Relaxed surfaces of Ni4P4Nb3S4 (R3m)

Miller indices refer to the conventional cell with roughly a = 3.4 Å, c = 71.4 Å. A slab's termination, or an adsorbate's site, needn't be the most stable one. Unless it was free, the lattice is the bulk crystal's, which may come from another functional.

A (0001) slab (3 Nb, 4 Ni, 4 P and 4 S atoms, net moment 0.6 μB), relaxed in RPBE with the first 9 atoms held:
15
Lattice="3.4141 0 0 -1.707 2.9567 0 0 0 35.6748" pbc="T T F"
S 0 0 6.096
Nb 1.707 0.986 7.668
P 0 0 9.253
Ni 1.707 0.986 10.542
P 0 1.971 11.801
Ni 0 0 12.759
Ni 0 1.971 14.259
P 0 0 15.216
Ni 1.707 0.986 16.476
P 0 1.971 17.768
Nb 1.707 0.986 19.352
S 0 1.971 20.923
S 0 0 25.69
Nb 1.707 0.986 27.243
S 0 0 28.796

A (0001) slab (3 Nb, 4 Ni, 4 P and 4 S atoms, net moment 0.6 μB), relaxed in RPBE with the first 6 atoms held:
15
Lattice="3.4141 0 0 -1.707 2.9567 0 0 0 35.6748" pbc="T T F"
S 0 0 4.415
Nb 1.707 0.986 5.968
S 0 0 7.521
S 0 1.971 12.299
Nb 1.707 0.986 13.855
P 0 1.971 15.434
Ni 1.707 0.986 16.717
P 0 0 18.003
Ni 0 1.971 18.975
Ni 0 0 20.494
P 0 1.971 21.468
Ni 1.707 0.986 22.754
P 0 0 24.032
Nb 1.707 0.986 25.621
S 0 0 27.192

A (0001) slab with C added as an adsorbate (1 C, 12 Nb, 16 Ni, 16 P and 16 S atoms), relaxed in RPBE with the first 36 atoms held:
61
Lattice="6.8282 0 0 -3.4141 5.9134 0 0 0 35.6748" pbc="T T F"
S 0 0 6.096
S 3.414 0 6.096
S -1.707 2.957 6.096
S 1.707 2.957 6.096
Nb 1.707 0.986 7.668
Nb 5.121 0.986 7.668
Nb 0 3.942 7.668
Nb 3.414 3.942 7.668
P 0 0 9.253
P 3.414 0 9.253
P -1.707 2.957 9.253
P 1.707 2.957 9.253
Ni 1.707 0.986 10.542
Ni 5.121 0.986 10.542
Ni 0 3.942 10.542
Ni 3.414 3.942 10.542
P 0 1.971 11.801
P 3.414 1.971 11.801
P -1.707 4.928 11.801
P 1.707 4.928 11.801
Ni 0 0 12.759
Ni 3.414 0 12.759
Ni -1.707 2.957 12.759
Ni 1.707 2.957 12.759
Ni 0 1.971 14.259
Ni 3.414 1.971 14.259
Ni -1.707 4.928 14.259
Ni 1.707 4.928 14.259
P 0 0 15.216
P 3.414 0 15.216
P -1.707 2.957 15.216
P 1.707 2.957 15.216
Ni 1.707 0.986 16.476
Ni 5.121 0.986 16.476
Ni 0 3.942 16.476
Ni 3.414 3.942 16.476
P 0 1.971 17.761
P 3.414 1.971 17.761
P -1.707 4.928 17.761
P 1.707 4.928 17.761
Nb 1.707 0.986 19.347
Nb 5.121 0.986 19.347
Nb 0 3.942 19.347
Nb 3.414 3.942 19.347
S 0 1.971 20.92
S 3.414 1.971 20.92
S -1.707 4.928 20.92
S 1.707 4.928 20.92
S 3.447 0.019 25.538
S 1.537 2.858 25.452
S 5.072 2.953 25.586
S 3.386 5.873 25.586
Nb 5.129 0.99 27.036
Nb 3.139 3.784 27.046
Nb 1.752 0.947 27.119
Nb -0.011 4.001 27.119
C -2.054 4.727 27.967
S 3.661 0.143 28.721
S 1.583 2.885 28.676
S -1.775 3.135 28.787
S -3.294 5.766 28.787

A (0001) slab with CH3 added as an adsorbate (1 C, 3 H, 12 Nb, 16 Ni, 16 P and 16 S atoms, net moment 2.5 μB), relaxed in RPBE with the first 24 atoms held:
64
Lattice="6.8282 0 0 -3.4141 5.9134 0 0 0 35.6748" pbc="T T F"
S 0 0 4.415
S 3.414 0 4.415
S -1.707 2.957 4.415
S 1.707 2.957 4.415
Nb 1.707 0.986 5.968
Nb 5.121 0.986 5.968
Nb 0 3.942 5.968
Nb 3.414 3.942 5.968
S 0 0 7.521
S 3.414 0 7.521
S -1.707 2.957 7.521
S 1.707 2.957 7.521
S 0 1.971 12.299
S 3.414 1.971 12.299
S -1.707 4.928 12.299
S 1.707 4.928 12.299
Nb 1.707 0.986 13.855
Nb 5.121 0.986 13.855
Nb 0 3.942 13.855
Nb 3.414 3.942 13.855
P 0 1.971 15.434
P 3.414 1.971 15.434
P -1.707 4.928 15.434
P 1.707 4.928 15.434
Ni 1.721 0.964 16.674
Ni 5.132 1.008 16.674
Ni 0 3.942 16.722
Ni 3.389 3.941 16.674
P 0 0 17.808
P 1.267 2.645 18.14
P -1.757 3.494 18.14
P 0.49 5.688 18.14
Ni 3.414 1.971 18.396
Ni -0.726 1.724 19.11
Ni 2.284 4.422 19.11
Ni -1.558 5.68 19.11
Ni 4.143 0.248 20.356
Ni 1.557 2.202 20.356
Ni 4.542 3.464 20.356
Ni 0 0 21.052
P -0.495 2.192 21.315
P 1.763 4.389 21.315
P -1.268 5.246 21.315
P 3.414 1.971 21.65
Ni 0 3.942 22.733
Ni 1.689 1.003 22.803
Ni 5.115 0.961 22.803
Ni 3.438 3.949 22.803
P -1.69 2.956 24.009
P 1.699 2.972 24.009
P -0.009 5.899 24.009
P 0 0 24.08
Nb 1.765 1.019 25.614
Nb 5.063 1.019 25.614
Nb 0 3.942 25.616
Nb 3.414 3.875 25.614
S 0 0 27.102
S 3.414 0 27.202
S -1.706 2.956 27.202
S 1.707 2.957 27.203
C 0 0 28.926
H -0.014 1.043 29.259
H -2.503 5.404 29.259
H 2.518 5.38 29.259

A (0001) slab with CH3 added as an adsorbate (1 C, 3 H, 12 Nb, 16 Ni, 16 P and 16 S atoms), relaxed in RPBE with the first 36 atoms held:
64
Lattice="6.8282 0 0 -3.4141 5.9134 0 0 0 35.6748" pbc="T T F"
S 0 0 6.096
S 3.414 0 6.096
S -1.707 2.957 6.096
S 1.707 2.957 6.096
Nb 1.707 0.986 7.668
Nb 5.121 0.986 7.668
Nb 0 3.942 7.668
Nb 3.414 3.942 7.668
P 0 0 9.253
P 3.414 0 9.253
P -1.707 2.957 9.253
P 1.707 2.957 9.253
Ni 1.707 0.986 10.542
Ni 5.121 0.986 10.542
Ni 0 3.942 10.542
Ni 3.414 3.942 10.542
P 0 1.971 11.801
P 3.414 1.971 11.801
P -1.707 4.928 11.801
P 1.707 4.928 11.801
Ni 0 0 12.759
Ni 3.414 0 12.759
Ni -1.707 2.957 12.759
Ni 1.707 2.957 12.759
Ni 0 1.971 14.259
Ni 3.414 1.971 14.259
Ni -1.707 4.928 14.259
Ni 1.707 4.928 14.259
P 0 0 15.216
P 3.414 0 15.216
P -1.707 2.957 15.216
P 1.707 2.957 15.216
Ni 1.707 0.986 16.476
Ni 5.121 0.986 16.476
Ni 0 3.942 16.476
Ni 3.414 3.942 16.476
P 0 1.971 17.761
P 3.414 1.971 17.761
P -1.707 4.928 17.761
P 1.707 4.928 17.761
Nb 1.707 0.986 19.347
Nb 5.121 0.986 19.347
Nb 0 3.942 19.347
Nb 3.414 3.942 19.347
S 0 1.971 20.919
S 3.414 1.971 20.919
S -1.707 4.928 20.919
S 1.707 4.928 20.919
S 1.721 2.965 25.612
S 5.107 2.965 25.612
S 3.414 5.898 25.612
S 3.414 0 25.772
Nb 1.605 1.045 27.182
Nb 5.224 1.045 27.182
Nb 0 3.824 27.182
Nb 3.414 3.942 27.175
S 3.414 0 28.63
S 1.717 2.962 28.767
S 5.112 2.962 28.767
S 3.414 5.902 28.767
C 3.414 0 30.454
H 3.414 1.042 30.79
H -0.902 5.392 30.79
H 0.902 5.392 30.79

A (0001) slab (12 Nb, 16 Ni, 16 P and 16 S atoms, net moment 2.5 μB), relaxed in RPBE with the first 24 atoms held:
60
Lattice="6.8282 0 0 -3.4141 5.9134 0 0 0 35.6748" pbc="T T F"
S 0 0 4.415
S 3.414 0 4.415
S -1.707 2.957 4.415
S 1.707 2.957 4.415
Nb 1.707 0.986 5.968
Nb 5.121 0.986 5.968
Nb 0 3.942 5.968
Nb 3.414 3.942 5.968
S 0 0 7.521
S 3.414 0 7.521
S -1.707 2.957 7.521
S 1.707 2.957 7.521
S 0 1.971 12.299
S 3.414 1.971 12.299
S -1.707 4.928 12.299
S 1.707 4.928 12.299
Nb 1.707 0.986 13.855
Nb 5.121 0.986 13.855
Nb 0 3.942 13.855
Nb 3.414 3.942 13.855
P 0 1.971 15.434
P 3.414 1.971 15.434
P -1.707 4.928 15.434
P 1.707 4.928 15.434
Ni 1.719 0.964 16.673
Ni 5.134 1.007 16.673
Ni 0 3.942 16.718
Ni 3.389 3.942 16.673
P 0 0 17.801
P 1.27 2.655 18.137
P -1.75 3.486 18.137
P 0.48 5.686 18.137
Ni 3.414 1.971 18.376
Ni -0.723 1.714 19.116
Ni 2.291 4.43 19.116
Ni -1.568 5.683 19.116
Ni 4.138 0.251 20.339
Ni 1.562 2.204 20.339
Ni 4.542 3.458 20.34
Ni 0 0 21.102
P -0.484 2.2 21.32
P 1.75 4.394 21.32
P -1.267 5.232 21.32
P 3.414 1.971 21.644
Ni 0 3.942 22.746
Ni 1.698 1.019 22.781
Ni 5.096 0.961 22.781
Ni 3.447 3.933 22.781
P 0 0 23.971
P -1.693 2.945 24.012
P 1.71 2.975 24.012
P -0.017 5.907 24.012
Nb 1.696 0.983 25.607
Nb 5.129 0.978 25.607
Nb 0 3.942 25.638
Nb 3.417 3.953 25.607
S 0 0 27.176
S 3.416 0.006 27.178
S 1.712 2.952 27.178
S 5.115 2.955 27.178

A (0001) slab (12 Nb, 16 Ni, 16 P and 16 S atoms, net moment 2.5 μB), relaxed in RPBE with the first 36 atoms held:
60
Lattice="6.8282 0 0 -3.4141 5.9134 0 0 0 35.6748" pbc="T T F"
S 0 0 6.096
S 3.414 0 6.096
S -1.707 2.957 6.096
S 1.707 2.957 6.096
Nb 1.707 0.986 7.668
Nb 5.121 0.986 7.668
Nb 0 3.942 7.668
Nb 3.414 3.942 7.668
P 0 0 9.253
P 3.414 0 9.253
P -1.707 2.957 9.253
P 1.707 2.957 9.253
Ni 1.707 0.986 10.542
Ni 5.121 0.986 10.542
Ni 0 3.942 10.542
Ni 3.414 3.942 10.542
P 0 1.971 11.801
P 3.414 1.971 11.801
P -1.707 4.928 11.801
P 1.707 4.928 11.801
Ni 0 0 12.759
Ni 3.414 0 12.759
Ni -1.707 2.957 12.759
Ni 1.707 2.957 12.759
Ni 0 1.971 14.259
Ni 3.414 1.971 14.259
Ni -1.707 4.928 14.259
Ni 1.707 4.928 14.259
P 0 0 15.216
P 3.414 0 15.216
P -1.707 2.957 15.216
P 1.707 2.957 15.216
Ni 1.707 0.986 16.476
Ni 5.121 0.986 16.476
Ni 0 3.942 16.476
Ni 3.414 3.942 16.476
P 0 1.971 17.761
P 3.414 1.971 17.761
P -1.707 4.928 17.761
P 1.707 4.928 17.761
Nb 1.707 0.986 19.348
Nb 5.121 0.986 19.348
Nb 0 3.942 19.348
Nb 3.414 3.942 19.348
S 0 1.971 20.921
S 3.414 1.971 20.92
S -1.707 4.928 20.92
S 1.707 4.928 20.92
S 0 0 25.705
S 3.414 0 25.703
S -1.707 2.956 25.705
S 1.707 2.956 25.705
Nb 1.708 0.985 27.259
Nb 5.12 0.985 27.259
Nb 0 3.943 27.259
Nb 3.414 3.942 27.259
S 0 0 28.814
S 3.414 0 28.815
S -1.707 2.956 28.814
S 1.707 2.956 28.814
